Relaxed surfaces of Si2BP (R3m)

Miller indices refer to the conventional cell with roughly a = 3.5 Å, c = 17.5 Å. A slab's termination, or an adsorbate's site, needn't be the most stable one. Unless it was free, the lattice is the bulk crystal's, which may come from another functional.

A (11-23) slab (7 B, 7 P and 14 Si atoms), relaxed in r2SCAN with the first 10 atoms held:
28
Lattice="6.1164 0 0 -1.0194 6.1033 0 0 0 25.2786" pbc="T T F"
B 0 0.885 10.831
P 4.078 1.456 11.003
Si 4.078 3.623 11.658
Si 2.039 4.524 11.93
B 3.058 0.374 12.521
P 1.019 0.945 12.693
Si 1.019 3.112 13.348
Si 5.097 4.014 13.621
B 5.097 5.967 14.211
P 4.078 0.434 14.383
Si -0.314 6.057 7.169
P 4.194 2.299 7.822
B -0.103 1.561 8.008
Si 4.089 4.65 7.964
Si 1.891 5.644 8.283
B 3.089 1.383 9.251
P 1.096 1.987 9.473
Si 1.035 4.217 9.89
Si 5.016 5.069 10.105
Si 4.179 2.586 15.262
Si 2.041 3.483 15.352
B 2 5.467 15.74
P 0.012 6.082 15.945
Si 1.234 2.047 16.962
B 4.881 5.051 17.036
Si 5.241 3.125 17.395
P 3.037 5.602 17.47
Si 3.505 1.655 17.797

A (01-12) slab (10 B, 10 P and 20 Si atoms), relaxed in r2SCAN with the first 8 atoms held:
40
Lattice="6.1878 0 0 0 7.0626 0 0 0 26.0358" pbc="T T F"
P 5.944 0 12.635
P 5.944 3.531 12.635
Si 3.119 1.766 12.729
Si 3.119 5.297 12.729
Si 1.894 0 13.381
B 5.045 1.766 13.401
Si 1.894 3.531 13.381
B 5.045 5.297 13.401
P 1.371 0.189 7.043
P 1.371 3.721 7.042
Si 3.559 0.351 7.381
Si 3.56 3.884 7.37
Si 4.92 5.666 7.447
Si 4.916 2.135 7.463
B 0.704 1.94 7.93
B 0.702 5.471 7.929
Si 4.209 3.407 9.699
Si 4.207 6.937 9.701
P 0.751 1.813 9.913
P 0.752 5.344 9.911
Si 2.952 1.659 10.449
Si 2.954 5.193 10.451
B 6.066 0.025 10.609
B 6.066 3.557 10.61
P 4.99 1.766 15.429
P 5.005 5.301 15.429
Si 2.131 3.482 15.632
Si 2.111 6.912 15.663
B 4.115 0.005 16.118
B 4.099 3.552 16.077
Si 0.948 1.67 16.333
Si 0.887 5.155 16.612
P 4.05 0.081 18.146
P 3.954 3.666 18.082
B 3.074 1.844 18.45
Si 0.023 3.829 18.527
B 3.026 5.441 18.508
Si 1.093 1.794 18.669
Si 1.191 5.664 19.141
Si 5.855 0.281 19.772

A (11-26) slab (7 B, 7 P and 14 Si atoms), relaxed in r2SCAN with the first 12 atoms held:
28
Lattice="6.1164 0 0 2.0388 6.8266 0 0 0 24.1502" pbc="T T F"
Si 2.039 4.958 9.882
Si 1.019 3.239 10.906
B 2.039 6.704 10.938
P 4.078 0.388 11.246
Si 5.097 4.045 11.393
Si 4.078 2.325 12.417
B 5.097 5.791 12.449
P 3.058 6.301 12.757
Si 2.039 3.132 12.904
Si 1.019 1.412 13.928
B 2.039 4.878 13.96
P 6.116 5.388 14.268
Si 0.896 0.127 7.023
Si 7.261 5.851 7.884
Si 4.922 6.059 8.198
B 5.928 1.17 8.342
P 4.134 2.008 8.384
Si 4.15 4.126 9.286
B 3.046 0.765 9.571
P 1.061 1.241 9.888
Si 5.056 2.253 14.506
B 5.033 4.136 15.328
Si 4.289 0.386 15.647
P 3.048 4.692 15.654
Si 0.43 0.04 16.296
Si 2.255 1.409 16.333
B 1.853 3.337 16.415
P 6.137 3.24 16.721

A (10-17) slab (14 B, 14 P and 28 Si atoms), relaxed in r2SCAN with the first 22 atoms held:
56
Lattice="7.0626 0 0 -1.7657 9.2224 0 0 0 27.2814" pbc="T T F"
B 1.766 8.361 11.093
B 5.297 8.361 11.093
P 0 1.093 11.924
P 3.531 1.093 11.924
Si 1.766 4.894 12.109
Si 5.297 4.894 12.109
Si 1.766 7.068 12.672
Si 5.297 7.068 12.672
B 1.766 1.504 13.031
B 5.297 1.504 13.031
P 1.766 3.46 13.861
P 5.297 3.46 13.861
Si 0 7.26 14.047
Si 3.531 7.26 14.047
Si 1.766 0.212 14.609
Si 5.297 0.212 14.609
B 0 3.871 14.968
B 3.531 3.871 14.968
P 0 5.826 15.798
P 3.531 5.826 15.798
Si 0 0.404 15.984
Si 3.531 0.404 15.984
Si 5.217 7.938 7.009
B 2.643 3.944 7.942
B 4.364 4.025 7.916
Si 0.268 9.069 8.016
Si 3.194 9.132 8.025
P 5.196 5.867 8.271
P 1.884 5.616 8.353
Si 1.817 2.165 8.528
Si 5.231 2.251 8.538
B 0.007 6.031 9.267
B 3.517 6.221 9.415
Si 0.002 2.392 9.953
P 0.041 7.952 10.017
Si 3.515 2.475 10.074
P 3.489 8.077 10.066
Si 0.002 4.59 10.682
Si 3.536 4.696 10.74
Si 3.527 2.631 16.549
Si -0.021 2.625 16.71
B 1.754 6.14 16.757
B 5.305 6.191 16.954
P 1.853 7.981 17.465
P 5.391 8.089 17.679
Si 1.852 2.717 18.103
Si 5.17 2.771 18.115
Si 1.764 5.08 18.525
B 3.52 8.328 18.556
B 0.318 8.363 18.692
Si 5.128 5.085 18.766
P 2.478 0.94 19.526
P 4.779 0.9 19.462
Si 3.304 6.601 19.712
Si 0.935 6.839 20.084
Si -0.07 4.8 20.251
